Relaxed crystal structures

Li2GeTeO6 (R3), relaxed in HSE06:
{"group": "R3", "cell": {"a": 5.003, "c": 14.469}, "sites": [["Li", "3a", 0, 0, 0.365], ["Li", "3a", 0, 0, 0.6235], ["Te", "3a", 0, 0, 0.1528], ["Ge", "3a", 0, 0, 0.8313], ["O", "9b", 0.3273, 0.033, 0.2312], ["O", "9b", 0.6792, 0.9709, 0.7513]]}

Li2GeTeO6 (R3), relaxed in HSE06:
{"group": "R3", "cell": {"a": 4.974, "c": 13.031}, "sites": [["Li", "3a", 0, 0, 0.285], ["Li", "3a", 0, 0, 0.7814], ["Te", "3a", 0, 0, -0.0025], ["Ge", "3a", 0, 0, 0.4996], ["O", "9b", 0.0504, 0.3468, 0.074], ["O", "9b", 0.6576, 0.9526, 0.5732]]}

Mg3TeO6 (R3), relaxed in HSE06:
{"group": "R3", "cell": {"a": 5.141, "c": 13.83}, "sites": [["Mg", "3a", 0, 0, 0.3], ["Mg", "3a", 0, 0, 0.7934], ["Mg", "3a", 0, 0, 0.5108], ["Te", "3a", 0, 0, -0.0012], ["O", "9b", 0.0349, 0.335, 0.0694], ["O", "9b", 0.6271, 0.9537, 0.5764]]}

Sr2MgTeO6 (I4/m), relaxed in HSE06:
{"group": "I4/m", "cell": {"a": 5.576, "c": 7.98}, "sites": [["Sr", "4d", 0, 0.5, 0.25], ["Mg", "2b", 0, 0, 0.5], ["Te", "2a", 0, 0, 0], ["O", "4e", 0, 0, 0.2396], ["O", "8h", 0.2738, 0.2057, 0]]}

Mg2ZnTeO6 (R3), relaxed in HSE06:
{"group": "R3", "cell": {"a": 5.16, "c": 13.914}, "sites": [["Mg", "3a", 0, 0, 0.3], ["Mg", "3a", 0, 0, 0.7893], ["Zn", "3a", 0, 0, 0.5172], ["Te", "3a", 0, 0, -0.0053], ["O", "9b", 0.0286, 0.3324, 0.063], ["O", "9b", 0.6218, 0.9565, 0.5712]]}

CdSiTeO6 (P312), relaxed in HSE06:
{"group": "P312", "cell": {"a": 4.911, "c": 4.915}, "sites": [["Cd", "1a", 0, 0, 0], ["Si", "1d", "1/3", "2/3", 0.5], ["Te", "1f", "2/3", "1/3", 0.5], ["O", "6l", 0.3649, 0.9819, 0.2926]]}

MgGeTeO6 (P312), relaxed in HSE06:
{"group": "P312", "cell": {"a": 4.959, "c": 4.569}, "sites": [["Mg", "1a", 0, 0, 0], ["Ge", "1d", "1/3", "2/3", 0.5], ["Te", "1f", "2/3", "1/3", 0.5], ["O", "6l", 0.3558, 0.9966, 0.273]]}
